Relaxed structures from a DFT study of interstitial H at the coincidence interface of NiAl(110) with O-terminated α-quartz SiO2(0001)

They can include metastable forms and reference structures, such as a clean host or a free molecule. Learned potentials proposed many of the starting structures, and made any amorphous part.

A periodic cell (Al92HNi92O96Si40), relaxed in r2SCAN with the first 54 atoms held:
321
Lattice="8.5906 0 0 0 20.2483 0 -0.2055 -1.1179 22.9978" pbc="T T T"
Al 0.323 1.729 0.011
Al 5.979 9.548 0.025
Al 0.394 13.598 -0.001
Ni 4.376 11.595 0.145
Ni 4.623 15.631 0.084
Ni 7.573 15.771 0.084
Al 6.074 5.73 0.183
Ni 1.766 19.882 0.2
Ni 4.412 19.917 0.238
Ni 7.407 20.069 0.189
Ni 7.306 3.6 0.286
Ni 2.131 4.267 0.263
Ni 1.568 7.398 0.301
Ni 7.726 11.599 0.334
Ni 4.506 3.777 0.377
Ni 7.671 7.635 0.387
Ni 3.167 9.546 0.438
Ni 1.755 11.624 0.533
O 2.204 10.683 20.132
Si 1.721 12.199 20.113
Si 6.151 -0.818 20.418
Si 1.805 7.101 20.401
Si 5.924 9.851 20.381
Si 6.051 14.707 20.443
Si 1.688 17.089 20.406
Si 5.831 4.633 20.533
Si 1.35 2.234 20.606
O 5.475 0.411 21.19
O 1.165 8.38 21.202
O 6.087 8.532 21.294
O 2.344 15.921 21.348
O 1.01 3.581 21.419
O 5.422 11.062 21.354
O 6.557 13.489 21.383
O 5.229 15.69 21.448
O 6.41 18.176 21.432
O 2.326 6.003 21.451
Al 2.36 9.73 21.535
O 0.728 17.831 21.503
O 6.87 3.853 21.569
O 1.46 12.817 21.64
O 1.416 0.973 21.668
O 4.889 5.296 21.715
Al -0.101 4.444 22.546
Al 3.287 5 22.596
Al 5.874 12.322 22.563
Al 5.809 16.915 22.613
Al 5.644 0.659 22.918
Al 0.334 8.46 22.94
Al 3.006 16.685 22.894
Al 0.069 16.781 22.876
Al 2.833 0.674 22.972
Al 2.891 12.56 22.989
Ni 1.487 14.754 22.977
Ni 4.698 13.737 1.825
Ni 4.661 17.793 1.835
Ni 7.374 17.817 1.77
Ni 7.426 13.74 1.923
Al 3.175 15.749 1.943
Ni 1.737 17.772 1.904
Ni 7.421 1.656 1.997
Al 0.364 3.661 2.026
Al 0.326 15.74 1.971
Al 6.059 15.764 1.978
Al 0.269 19.825 2.038
Ni 1.723 1.562 2.057
Ni 4.567 1.614 2.066
Ni 4.495 5.678 2.063
Ni 7.557 5.659 2.065
Al 3.198 7.74 2.057
Al 6.007 7.655 2.083
Ni 7.481 9.668 2.057
Al 6.047 11.715 2.068
Ni 1.757 13.713 2.098
Al 3.125 19.817 2.118
Al 6.002 19.867 2.053
Al 3.117 3.6 2.248
Al 6.002 3.67 2.197
Ni 1.767 5.707 2.182
Ni 4.721 9.716 2.19
Al 0.373 7.708 2.265
Ni 1.692 9.729 2.312
Al 0.284 11.725 2.319
Al 3.268 11.697 2.251
Al 0.264 17.776 3.918
Al 3.19 17.781 3.94
Ni 1.753 15.762 3.957
Ni 4.624 15.778 3.985
Ni 7.45 15.76 4.012
Al 6.037 17.795 3.959
Ni 4.605 19.814 4.05
Ni 7.454 19.818 4.047
Al 0.275 1.603 4.067
Al 3.147 1.592 4.125
Al 6.036 1.606 4.092
Ni 7.495 3.633 4.099
Al 6.038 5.649 4.103
Al 0.317 5.656 4.141
Ni 4.609 7.659 4.083
Ni 7.444 7.661 4.104
Al 0.297 13.761 4.113
Al 3.218 13.756 4.081
Al 6.031 13.756 4.052
Ni 1.686 19.82 4.059
Ni 1.678 3.62 4.165
Ni 4.598 3.623 4.16
Al 3.164 5.654 4.162
Ni 1.798 7.691 4.168
Al 0.288 9.712 4.216
Al 3.214 9.705 4.2
Al 6.067 9.698 4.16
Ni 1.775 11.726 4.241
Ni 4.664 11.721 4.217
Ni 7.423 11.755 4.221
Ni 1.72 17.822 5.875
Al 0.361 15.764 6.043
Al 3.138 15.776 6.032
Ni 4.586 17.816 6.002
Ni 7.474 17.763 5.991
Ni 1.661 1.597 6.133
Ni 4.635 1.633 6.125
Ni 7.475 1.6 6.149
Al 3.12 3.63 6.141
Ni 4.617 5.622 6.145
Ni 7.494 5.669 6.142
Al 6.033 7.669 6.129
Al 6.026 15.772 6.064
Al 0.273 19.82 6.08
Al 3.151 19.847 6.057
Al 6.042 19.824 6.062
Al 0.3 3.647 6.198
Al 6.08 3.629 6.167
Ni 1.71 5.684 6.178
Al 0.312 7.7 6.158
Al 3.2 7.683 6.152
Ni 1.747 9.733 6.22
Ni 4.638 9.704 6.221
Ni 7.462 9.71 6.174
Al 0.295 11.742 6.246
Al 3.207 11.733 6.221
Al 6.053 11.76 6.247
Ni 1.769 13.733 6.153
Ni 4.61 13.761 6.157
Ni 7.465 13.768 6.175
Al 0.364 17.791 7.945
Al 3.071 17.835 7.921
Al 3.129 1.607 8.036
Ni 4.463 15.811 8.042
Ni 7.602 15.78 8.029
Al 6.021 17.781 7.999
Ni 4.607 19.835 8.045
Ni 1.685 -0.383 8.127
Ni 4.538 3.63 8.101
Al 3.169 5.668 8.124
Al 6.083 5.654 8.105
Ni 1.794 7.713 8.13
Ni 7.439 7.704 8.124
Ni 7.459 19.806 8.124
Al 0.277 1.612 8.196
Al 6.081 1.566 8.162
Al 0.286 5.721 8.232
Ni 4.61 7.684 8.152
Al 0.286 9.719 8.198
Al 3.192 9.706 8.194
Al 6.075 9.726 8.171
Al 3.216 13.741 8.205
Al 0.365 13.753 8.169
Al 5.963 13.859 8.249
Ni 7.563 3.649 8.264
Ni 1.73 3.667 8.268
Ni 1.793 11.748 8.268
Ni 4.632 11.726 8.27
Ni 1.793 15.728 8.297
Ni 7.394 11.809 8.365
Ni 6.06 15.906 9.817
Ni 4.455 17.784 9.754
Ni 7.521 17.865 9.788
Ni 4.524 1.67 9.912
Ni 1.814 1.66 10.004
Al 5.959 3.646 10.037
Ni 1.806 5.691 10.014
Ni 4.656 5.735 9.96
Ni 4.68 9.668 10.023
Ni 7.49 13.847 9.97
Ni 1.702 17.858 9.963
Al 3.232 -0.393 10.149
Ni 7.388 5.622 10.147
Ni 0.323 7.649 10.056
Ni 7.454 9.625 10.095
Ni 1.712 9.726 10.053
Ni 1.804 13.665 10.123
Ni 7.486 1.752 10.181
Al 6.086 7.688 10.225
Ni 5.916 19.74 10.203
Al 0.194 -0.344 10.301
Al 0.301 11.768 10.331
Al 0.257 15.916 10.273
Al 3.142 7.711 10.424
Al 3.25 11.628 10.35
Al 3.275 15.84 10.395
Al 3.256 3.712 10.495
Al 0.428 3.674 10.613
Al 6.035 11.755 10.572
O 4.553 12.361 11.629
Al 5.956 17.538 11.644
O 7.62 11.312 11.7
O 3.114 14.537 11.66
H 6.029 19.549 11.702
Al 5.58 1.14 11.906
O 0.087 15.281 11.927
O 0.234 -0.434 12.246
Al 0.926 8.03 12.211
Al 1.317 18.368 12.218
O 3.671 4.109 12.272
O 0.66 4.199 12.335
Al 5.258 5.385 12.29
O 7.064 5.573 12.306
O 2.753 7.967 12.297
O 7.214 1.574 12.436
O 4.461 17.207 12.506
Si 3.912 13.511 12.657
O 7.12 17.274 12.902
O 2.673 19.117 12.99
O 4.976 6.847 13.148
O 0.442 9.425 13.094
O 4.593 1.714 13.203
Si 8.344 5.187 13.195
Si 8.13 10.728 13.181
Si 8.144 16.096 13.191
Si 8.239 0.684 13.303
Si 4.049 3.153 13.538
Si 3.816 7.829 13.542
O 5.078 14.29 13.484
Si 3.899 18.268 13.56
O 0.616 6.613 13.697
O 2.93 12.708 13.701
O 0.903 17.105 13.653
O 0.384 11.954 13.831
O 0.778 1.648 13.932
O 5.08 19.298 13.947
O 5.291 4.201 13.979
O 4.411 9.264 13.997
O 6.789 10.404 13.998
O 7.551 15.058 14.288
O 7.503 -0.101 14.522
O 7.793 4.597 14.617
O 2.925 3.048 14.679
Si 1.745 12.16 14.691
O 2.98 7.179 14.766
Si 6.065 14.566 14.758
Si 5.703 9.641 14.895
O 3.308 17.453 14.852
Si 6.101 -0.624 15.142
Si 1.733 17.267 15.115
Si 1.718 2.078 15.167
Si 1.45 6.935 15.162
Si 6.322 4.398 15.253
O 2.033 10.746 15.447
O 6.178 13.165 15.546
O 6.297 8.293 15.581
O 0.936 8.302 15.85
O 1.5 13.258 15.847
O 5.499 15.713 15.751
O 1.414 15.888 15.817
O 2.241 0.72 15.853
O 1.163 18.529 15.925
O 5.443 0.543 16.031
O 5.28 10.683 16.042
O 6.276 18.286 16.007
O 6.226 3.073 16.134
O 1.404 5.647 16.112
O 5.847 5.696 16.066
O 0.963 2.98 16.283
Si 1.544 9.657 16.556
Si 6.064 7.167 16.714
Si 5.711 12.102 16.669
Si 1.529 14.585 16.747
Si 1.718 -0.468 16.807
Si 5.825 16.935 16.768
Si 5.683 1.806 16.983
Si 1.231 4.356 17.085
O 2.829 9.257 17.441
O 4.388 12.602 17.433
O 0.365 10.257 17.487
O 7.397 7.074 17.634
O 4.769 7.507 17.603
O 2.915 14.725 17.567
O 0.475 0.051 17.684
O 4.268 2.194 17.662
O 6.934 11.93 17.689
O 0.234 14.604 17.713
O 7.124 16.605 17.665
O 4.488 17.159 17.663
O 2.986 19.331 17.682
O -0.119 4.634 17.944
O 2.568 4.202 18.017
O 6.79 1.426 18.072
Si 3.864 8.549 18.449
Si 3.846 13.733 18.436
Si 8.052 11.126 18.515
Si 8.181 15.816 18.572
Si 3.892 18.353 18.59
Si 8.066 0.727 18.748
Si 7.956 5.984 18.686
Si 3.602 3.172 18.754
O 0.832 16.718 19.085
O 4.81 9.61 19.207
O 5.12 14.409 19.152
O 5.197 19.086 19.159
O 0.358 12.257 19.259
O 0.657 6.558 19.43
O 0.218 1.933 19.517
O 4.844 3.901 19.503
O 3.051 7.689 19.56
O 7.327 10.194 19.62
O 2.897 13.133 19.572
O 6.748 5.649 19.701
O 7.597 -0.408 19.788
O 2.965 17.905 19.834
O 2.781 2.333 19.859
O 7.429 15.338 19.902

A slab (Al92HNi92O96Si40, net moment 2 μB), relaxed in r2SCAN with the first 54 atoms held:
321
Lattice="8.5906 0 0 0 20.2483 0 0 0 36.5" pbc="T T F"
Si 1.721 12.199 15.049
O 2.204 10.683 15.067
Si 1.805 7.101 15.336
Si 5.924 9.851 15.316
Si 1.688 17.089 15.341
Si 6.051 14.707 15.378
Si 6.151 19.43 15.353
Si 1.35 2.234 15.541
Si 5.831 4.633 15.468
O 5.475 0.411 16.125
O 1.165 8.38 16.137
O 6.087 8.532 16.229
O 5.422 11.062 16.289
O 6.557 13.489 16.318
O 2.344 15.921 16.283
O 1.01 3.581 16.354
O 2.326 6.003 16.386
O 5.229 15.69 16.383
O 0.728 17.831 16.438
O 6.41 18.176 16.367
O 6.87 3.853 16.504
Al 2.36 9.73 16.47
O 1.416 0.973 16.603
O 4.889 5.296 16.65
O 1.46 12.817 16.575
Al 8.49 4.444 17.481
Al 3.287 5 17.531
Al 5.874 12.322 17.498
Al 5.809 16.915 17.548
Al 3.006 16.685 17.829
Al 0.069 16.781 17.811
Al 0.117 0.612 17.944
Al 2.833 0.674 17.907
Al 5.644 0.659 17.853
Al 0.334 8.46 17.875
Al 0.188 12.48 17.932
Al 2.891 12.56 17.924
Ni 1.487 14.754 17.912
Al 5.774 8.43 17.958
Ni 4.417 14.513 18.017
Ni 7.367 14.653 18.017
Al 5.869 4.613 18.116
Ni 4.17 10.477 18.078
Ni 1.561 18.764 18.133
Ni 7.201 18.951 18.122
Ni 7.101 2.482 18.219
Ni 1.925 3.15 18.195
Ni 1.363 6.28 18.234
Ni 4.206 18.799 18.171
Ni 4.3 2.659 18.31
Ni 7.466 6.517 18.319
Ni 7.521 10.481 18.267
Ni 2.962 8.428 18.371
Ni 1.549 10.507 18.466
O 3.616 18.62 6.504
O 4.516 12.815 6.595
O 8.091 16.009 6.604
O 0.29 10.149 6.72
O 0.006 0.4 6.841
O 4.615 2.851 6.847
O 8.556 5.292 6.85
O 4.349 7.268 6.871
O 5.252 11.874 7.68
O 0.922 4.362 7.766
O 5.012 16.926 7.785
O 0.908 19.727 7.811
O 5.273 1.827 7.911
O 0.965 9.304 7.917
Si 7.525 16.325 8.049
Si 3.847 18.123 8.016
O 5.217 6.629 8.07
Si 4.051 12.868 8.144
Si 8.335 10.337 8.232
O 6.29 17.477 8.172
Si 8.285 0.371 8.427
Si 4.066 2.818 8.367
Si 8.296 5.2 8.441
Si 3.971 7.626 8.402
O 2.629 12.287 8.58
O 6.917 9.77 8.678
O 6.961 14.955 8.741
O 2.578 17.402 8.699
O 2.62 2.279 8.757
O 7.056 4.423 9.072
O 2.669 7.04 9.105
O 4.365 9.04 9.066
O 0.115 11.643 9.106
O 4.424 14.098 9.108
O 8.552 17.046 9.089
O 4.401 19.228 9.072
O 7.013 19.921 9.055
O 0.127 1.6 9.386
O 4.447 3.979 9.425
O 0.092 6.423 9.422
Si 5.734 9.573 9.749
Si 1.529 12.127 9.748
Si 5.808 14.617 9.795
Si 1.381 17.335 9.763
Si 5.694 19.638 9.928
Si 1.564 2.074 9.953
Si 5.845 4.386 10.131
Si 1.427 6.998 10.13
O 5.404 10.952 10.513
O 1.347 13.517 10.525
O 1.286 18.725 10.611
O 5.352 0.791 10.683
O 1.101 8.476 10.689
O 5.471 15.912 10.691
O 1.327 3.461 10.762
O 5.668 5.837 10.816
O 6.233 8.46 10.814
O 2.007 10.986 10.79
O 6.31 13.431 10.778
O 1.71 16.149 10.814
O 2.146 0.959 10.963
O 6.001 18.515 11.056
O 6.157 3.274 11.268
O 1.823 5.999 11.357
Si 1.654 9.666 11.636
Si 5.83 12.111 11.555
Si 1.587 14.736 11.551
Si 6.063 7.129 11.69
Si 5.788 17.074 11.746
Si 1.777 19.814 11.689
Si 5.725 1.823 11.85
Si 1.515 4.523 11.953
O 3.014 9.155 12.33
O 2.976 14.538 12.373
O 7.461 6.892 12.469
O 7.064 11.632 12.462
O 4.531 12.424 12.473
O 0.284 14.746 12.534
O 3.07 19.316 12.512
O 7.151 16.768 12.578
O 4.381 2.006 12.743
O 0.517 10.003 12.728
O 4.487 17.106 12.729
O 0.581 20.116 12.73
O 6.929 1.28 12.767
O 0.125 4.592 12.815
O 4.872 7.338 12.764
O 2.749 4.112 12.926
Si 3.886 13.627 13.338
Si 3.948 8.472 13.431
Si 8.173 15.882 13.444
Si 8.121 11.023 13.493
Si 3.876 18.369 13.533
Si 8.121 0.66 13.641
Si 8.047 5.868 13.562
Si 3.683 3.058 13.72
O 0.822 16.733 14.042
O 4.851 9.607 14.132
O 5.101 14.361 14.113
O 5.176 19.108 14.118
O 0.358 12.251 14.18
O 0.23 1.9 14.435
O 0.665 6.548 14.373
O 4.873 3.827 14.499
O 2.901 13.114 14.499
O 6.825 5.527 14.576
O 3.069 7.731 14.57
O 7.355 10.218 14.66
O 7.588 19.859 14.745
O 2.796 2.309 14.84
O 7.402 15.331 14.755
O 2.925 17.974 14.787
Ni 7.177 16.69 19.719
Ni 4.481 12.614 19.767
Ni 7.213 12.613 19.826
Ni 1.525 16.651 19.847
Ni 4.454 16.678 19.777
Ni 7.222 0.533 19.927
Al 0.12 14.62 19.902
Al 2.964 14.635 19.87
Al 5.851 14.644 19.899
Ni 1.516 0.436 19.987
Ni 4.359 0.492 19.994
Al 0.158 2.54 19.962
Ni 7.338 4.529 20.025
Ni 4.3 4.555 20.017
Al 5.811 6.528 20.039
Al 2.989 6.612 20.007
Ni 7.272 8.546 19.998
Al 5.836 10.587 19.982
Ni 1.553 12.591 20.019
Al 0.062 18.698 19.986
Al 5.801 18.742 19.991
Al 5.795 2.544 20.13
Ni 1.558 4.577 20.141
Ni 4.518 8.58 20.129
Al 2.92 18.689 20.058
Al 2.914 2.479 20.178
Al 0.157 6.57 20.218
Ni 1.479 8.593 20.247
Al 0.077 10.594 20.238
Al 3.06 10.557 20.169
Ni 1.545 14.634 21.886
Ni 7.243 14.643 21.918
Ni 4.414 14.656 21.889
Al 0.066 16.655 21.896
Al 2.977 16.655 21.901
Al 5.834 16.672 21.907
Al 0.077 0.474 22.003
Al 2.946 0.46 22.049
Al 5.824 0.475 22.02
Ni 7.282 2.498 22.031
Al 0.081 12.638 22.011
Al 3.015 12.632 21.994
Al 5.82 12.635 21.951
Ni 1.487 18.68 22.014
Ni 4.404 18.679 22
Ni 7.245 18.694 22.013
Ni 1.484 2.497 22.088
Ni 4.39 2.497 22.095
Al 0.104 4.527 22.116
Al 2.965 4.53 22.125
Al 5.829 4.52 22.072
Ni 4.408 6.535 22.05
Ni 7.23 6.52 22.092
Ni 1.588 6.559 22.139
Al 3.001 8.568 22.133
Al 5.864 8.56 22.107
Ni 1.57 10.606 22.139
Ni 4.455 10.596 22.112
Ni 7.204 10.621 22.111
Al 0.074 8.57 22.157
Al 0.104 14.642 23.947
Al 2.968 14.646 23.942
Al 5.816 14.658 23.95
Ni 1.535 16.664 23.901
Ni 1.507 0.494 24.045
Ni 1.556 12.609 24.031
Ni 7.221 12.633 24.033
Ni 4.401 16.687 23.97
Ni 7.236 16.67 23.99
Al 0.094 18.696 24.023
Al 2.947 18.7 24.007
Al 5.822 18.691 24.03
Ni 4.407 0.473 24.05
Ni 7.249 0.47 24.051
Al 0.085 2.513 24.103
Al 2.953 2.502 24.095
Al 5.841 2.49 24.1
Ni 4.417 4.504 24.133
Al 2.999 6.545 24.147
Al 5.821 6.542 24.139
Al 0.099 6.551 24.128
Ni 4.423 8.571 24.133
Al 0.092 10.603 24.102
Al 2.99 10.598 24.109
Al 5.836 10.609 24.128
Ni 4.415 12.621 24.08
Ni 1.528 4.544 24.154
Ni 7.252 4.533 24.157
Ni 1.54 8.575 24.157
Ni 7.258 8.579 24.156
Ni 4.357 14.679 25.939
Ni 7.273 14.683 25.932
Al 0.176 16.657 25.921
Al 2.951 0.474 26.044
Al 0.079 12.631 26.004
Ni 1.546 14.616 25.972
Al 2.913 16.67 25.956
Ni 4.341 18.687 26.007
Ni 7.289 18.658 26.03
Al 5.83 0.409 26.102
Al 0.104 0.477 26.055
Ni 1.534 2.5 26.104
Ni 4.399 2.476 26.115
Ni 7.255 2.491 26.118
Al 2.974 4.515 26.147
Ni 1.564 6.561 26.124
Ni 7.247 6.554 26.138
Al 2.99 8.586 26.136
Al 5.821 8.578 26.146
Ni 1.531 10.595 26.093
Ni 4.42 10.616 26.104
Ni 7.255 10.623 26.122
Al 2.998 12.616 26.111
Al 5.786 16.656 26.082
Ni 1.533 18.712 26.055
Al 0.107 4.543 26.185
Al 5.82 4.521 26.18
Ni 4.398 6.553 26.203
Al 0.103 8.553 26.179
Al 5.789 12.706 26.182
Ni 7.453 16.666 27.84
Ni 1.468 12.64 27.92
Ni 4.205 16.572 27.928
Ni 1.563 0.452 27.981
Ni 4.346 0.467 28.018
Ni 7.294 0.483 28.018
Ni 7.299 12.584 28
Al 0.05 14.583 28.046
Ni 5.841 14.679 28.011
Ni 1.493 16.662 28.024
Ni 5.786 18.529 27.982
Ni 1.57 4.47 28.069
Ni 0.122 6.458 28.108
Ni 1.568 8.624 28.085
Ni 7.252 8.634 28.094
Ni 4.38 8.652 28.077
Al 3.002 14.56 28.072
Al 0.076 18.759 28.099
Al 5.819 2.448 28.161
Al 0.12 2.464 28.219
Al 2.967 2.479 28.234
Ni 7.252 4.475 28.153
Ni 4.366 4.564 28.164
Al 5.902 6.638 28.226
Al 0.123 10.645 28.214
Al 5.844 10.616 28.165
Al 2.946 10.666 28.157
Al 3.03 18.666 28.156
Al 2.875 6.573 28.27
H 6.204 13.338 28.88
Al 5.867 16.67 29.564
Al 5.838 20.004 29.698
Al 0.113 7.979 29.799
Al 8.586 16.666 29.94
Al 5.827 4.532 29.997

A slab (Al92HNi92O96Si40, net moment 2 μB), relaxed in r2SCAN with the first 54 atoms held:
321
Lattice="8.5906 0 0 0 20.2483 0 0 0 36.5" pbc="T T F"
Si 1.721 12.199 15.049
O 2.204 10.683 15.067
Si 1.805 7.101 15.336
Si 5.924 9.851 15.316
Si 1.688 17.089 15.341
Si 6.051 14.707 15.378
Si 6.151 19.43 15.353
Si 1.35 2.234 15.541
Si 5.831 4.633 15.468
O 5.475 0.411 16.125
O 1.165 8.38 16.137
O 6.087 8.532 16.229
O 5.422 11.062 16.289
O 6.557 13.489 16.318
O 2.344 15.921 16.283
O 1.01 3.581 16.354
O 2.326 6.003 16.386
O 5.229 15.69 16.383
O 0.728 17.831 16.438
O 6.41 18.176 16.367
O 6.87 3.853 16.504
Al 2.36 9.73 16.47
O 1.416 0.973 16.603
O 4.889 5.296 16.65
O 1.46 12.817 16.575
Al 8.49 4.444 17.481
Al 3.287 5 17.531
Al 5.874 12.322 17.498
Al 5.809 16.915 17.548
Al 3.006 16.685 17.829
Al 0.069 16.781 17.811
Al 0.117 0.612 17.944
Al 2.833 0.674 17.907
Al 5.644 0.659 17.853
Al 0.334 8.46 17.875
Al 0.188 12.48 17.932
Al 2.891 12.56 17.924
Ni 1.487 14.754 17.912
Al 5.774 8.43 17.958
Ni 4.417 14.513 18.017
Ni 7.367 14.653 18.017
Al 5.869 4.613 18.116
Ni 4.17 10.477 18.078
Ni 1.561 18.764 18.133
Ni 7.201 18.951 18.122
Ni 7.101 2.482 18.219
Ni 1.925 3.15 18.195
Ni 1.363 6.28 18.234
Ni 4.206 18.799 18.171
Ni 4.3 2.659 18.31
Ni 7.466 6.517 18.319
Ni 7.521 10.481 18.267
Ni 2.962 8.428 18.371
Ni 1.549 10.507 18.466
O 3.619 18.618 6.503
O 4.515 12.816 6.594
O 8.093 16.006 6.605
O 0.291 10.149 6.721
O 0.009 0.395 6.842
O 4.613 2.854 6.846
O 8.557 5.292 6.85
O 4.348 7.27 6.87
O 5.252 11.876 7.678
O 0.922 4.362 7.766
O 5.013 16.924 7.787
O 0.911 19.725 7.816
O 5.272 1.829 7.907
O 0.965 9.303 7.918
Si 7.526 16.323 8.049
Si 3.849 18.122 8.016
O 5.217 6.63 8.069
Si 4.05 12.869 8.143
Si 8.335 10.337 8.232
O 6.292 17.476 8.17
Si 8.287 0.369 8.429
Si 4.066 2.82 8.366
Si 8.296 5.2 8.44
Si 3.971 7.627 8.402
O 2.629 12.287 8.579
O 6.916 9.771 8.678
O 6.962 14.955 8.742
O 2.579 17.402 8.699
O 2.62 2.279 8.757
O 7.056 4.423 9.072
O 2.669 7.04 9.105
O 4.365 9.041 9.066
O 0.115 11.643 9.106
O 4.423 14.099 9.107
O 8.553 17.044 9.09
O 4.403 19.227 9.071
O 7.015 19.92 9.056
O 0.128 1.6 9.385
O 4.447 3.979 9.425
O 0.092 6.423 9.422
Si 5.734 9.573 9.749
Si 1.529 12.128 9.747
Si 5.808 14.618 9.795
Si 1.382 17.335 9.763
Si 5.695 19.638 9.929
Si 1.564 2.074 9.953
Si 5.845 4.386 10.13
Si 1.427 6.998 10.13
O 5.404 10.953 10.513
O 1.347 13.518 10.525
O 1.287 18.725 10.611
O 5.352 0.792 10.682
O 1.101 8.476 10.689
O 5.471 15.913 10.69
O 1.327 3.461 10.762
O 5.668 5.838 10.816
O 6.234 8.461 10.813
O 2.007 10.986 10.79
O 6.307 13.432 10.779
O 1.712 16.149 10.815
O 2.147 0.959 10.963
O 6.001 18.515 11.057
O 6.157 3.274 11.268
O 1.823 5.999 11.356
Si 1.655 9.666 11.636
Si 5.829 12.111 11.555
Si 1.588 14.736 11.551
Si 6.063 7.129 11.69
Si 5.788 17.074 11.746
Si 1.777 19.813 11.689
Si 5.725 1.824 11.849
Si 1.515 4.524 11.953
O 3.014 9.156 12.33
O 2.977 14.537 12.372
O 7.461 6.892 12.469
O 7.064 11.632 12.461
O 4.531 12.422 12.475
O 0.285 14.746 12.535
O 3.07 19.315 12.512
O 7.151 16.767 12.577
O 4.381 2.006 12.743
O 0.517 10.004 12.728
O 4.487 17.106 12.729
O 0.581 20.116 12.73
O 6.929 1.28 12.767
O 0.125 4.592 12.815
O 4.872 7.338 12.763
O 2.749 4.112 12.925
Si 3.886 13.626 13.338
Si 3.948 8.472 13.431
Si 8.174 15.881 13.444
Si 8.121 11.024 13.493
Si 3.876 18.369 13.533
Si 8.121 0.66 13.641
Si 8.047 5.869 13.561
Si 3.683 3.058 13.719
O 0.822 16.733 14.042
O 4.851 9.607 14.132
O 5.102 14.361 14.113
O 5.176 19.107 14.118
O 0.358 12.251 14.18
O 0.23 1.9 14.435
O 0.664 6.549 14.374
O 4.873 3.827 14.5
O 2.901 13.115 14.499
O 6.825 5.527 14.576
O 3.068 7.731 14.57
O 7.354 10.218 14.66
O 7.587 19.859 14.744
O 2.796 2.309 14.84
O 7.402 15.331 14.755
O 2.925 17.975 14.787
Ni 7.177 16.69 19.721
Ni 4.481 12.614 19.767
Ni 7.213 12.614 19.826
Ni 1.525 16.651 19.849
Ni 4.454 16.679 19.778
Ni 7.222 0.533 19.928
Al 0.119 14.62 19.902
Al 2.966 14.636 19.872
Al 5.851 14.644 19.9
Ni 1.516 0.437 19.988
Ni 4.359 0.492 19.992
Al 0.158 2.541 19.964
Ni 7.336 4.528 20.028
Ni 4.302 4.555 20.021
Al 5.812 6.528 20.04
Al 2.989 6.611 20.007
Ni 7.273 8.546 19.996
Al 5.837 10.587 19.98
Ni 1.553 12.592 20.018
Al 0.062 18.699 19.986
Al 5.801 18.743 19.991
Al 5.795 2.544 20.132
Ni 1.558 4.576 20.141
Ni 4.519 8.579 20.125
Al 2.92 18.689 20.057
Al 2.914 2.48 20.179
Al 0.156 6.568 20.218
Ni 1.478 8.592 20.244
Al 0.076 10.595 20.237
Al 3.061 10.556 20.167
Ni 1.546 14.634 21.885
Ni 7.241 14.643 21.92
Ni 4.418 14.654 21.895
Al 0.067 16.652 21.899
Al 2.979 16.653 21.904
Al 5.834 16.671 21.911
Al 0.079 0.472 22.004
Al 2.945 0.459 22.049
Al 5.824 0.475 22.02
Ni 7.281 2.497 22.035
Al 0.079 12.637 22.011
Al 3.019 12.632 21.992
Al 5.821 12.633 21.953
Ni 1.488 18.673 22.011
Ni 4.405 18.68 21.998
Ni 7.245 18.692 22.01
Ni 1.486 2.495 22.092
Ni 4.388 2.497 22.098
Al 0.104 4.526 22.116
Al 2.966 4.529 22.127
Al 5.826 4.52 22.074
Ni 4.407 6.54 22.053
Ni 7.23 6.523 22.095
Ni 1.589 6.557 22.137
Al 2.997 8.569 22.128
Al 5.865 8.56 22.101
Ni 1.571 10.608 22.132
Ni 4.456 10.594 22.108
Ni 7.203 10.619 22.109
Al 0.077 8.57 22.153
Al 0.104 14.639 23.946
Al 2.97 14.644 23.943
Ni 1.537 16.661 23.906
Ni 1.508 0.493 24.049
Ni 4.405 0.475 24.049
Ni 7.252 0.472 24.047
Ni 1.562 12.608 24.021
Ni 7.219 12.626 24.04
Al 5.82 14.654 23.959
Ni 4.405 16.683 23.975
Ni 7.234 16.668 23.999
Al 0.095 18.695 24.021
Al 2.947 18.699 24.004
Al 5.823 18.692 24.029
Al 0.086 2.513 24.108
Al 2.952 2.504 24.105
Al 5.841 2.491 24.106
Ni 1.529 4.543 24.147
Ni 4.417 4.505 24.142
Ni 7.246 4.531 24.15
Al 0.099 6.549 24.126
Al 2.994 6.542 24.148
Al 5.822 6.539 24.141
Ni 4.42 8.563 24.119
Ni 7.261 8.574 24.145
Al 0.096 10.601 24.096
Al 2.987 10.596 24.102
Al 5.836 10.605 24.124
Ni 4.419 12.62 24.088
Ni 1.536 8.575 24.158
Ni 7.286 14.668 25.947
Al 0.178 16.657 25.926
Al 2.954 0.483 26.046
Al 0.095 12.623 25.99
Ni 1.546 14.616 25.968
Ni 4.353 14.678 25.951
Al 2.914 16.67 25.96
Ni 4.336 18.691 26.002
Ni 7.292 18.657 26.026
Al 5.828 0.413 26.094
Al 0.104 0.473 26.057
Ni 1.526 2.515 26.127
Ni 4.404 2.485 26.123
Ni 7.261 2.498 26.131
Ni 1.553 6.562 26.13
Ni 7.253 6.562 26.14
Al 2.996 8.579 26.124
Al 5.814 8.578 26.132
Ni 1.53 10.588 26.104
Ni 4.408 10.609 26.084
Ni 7.262 10.604 26.106
Al 2.996 12.615 26.105
Al 5.785 16.659 26.089
Ni 1.539 18.713 26.053
Al 0.094 4.549 26.163
Al 2.962 4.518 26.155
Al 5.836 4.524 26.198
Ni 4.399 6.542 26.195
Al 0.102 8.55 26.182
Al 5.78 12.702 26.2
Ni 1.483 12.636 27.921
Ni 7.348 12.612 27.939
Ni 4.186 16.574 27.946
Ni 7.458 16.652 27.852
Ni 1.575 0.435 27.983
Ni 4.356 0.462 28.02
Ni 7.273 0.454 28.014
Ni 5.872 14.748 27.953
Ni 1.494 16.67 28.03
Ni 5.783 18.521 27.962
Ni 1.508 4.445 28.095
Ni 1.593 8.635 28.075
Ni 7.227 8.646 28.081
Ni 4.385 8.659 28.065
Al 0.076 14.588 28.057
Al 2.986 14.563 28.076
Al 0.076 18.753 28.095
Al 0.117 2.398 28.211
Al 5.825 2.442 28.168
Al 2.972 2.477 28.236
Ni 7.296 4.454 28.227
Ni 4.357 4.566 28.156
Ni 0.117 6.489 28.166
Al 5.897 6.635 28.22
Al 5.841 10.648 28.152
Al 0.114 10.657 28.209
Al 2.962 10.679 28.161
Al 3.034 18.667 28.162
Al 2.877 6.57 28.256
H 0.15 5.053 28.984
Al 5.864 16.716 29.572
Al 5.83 19.959 29.708
Al 0.116 8.101 29.786
Al 5.736 4.513 30.016
Al 8.587 16.671 29.951
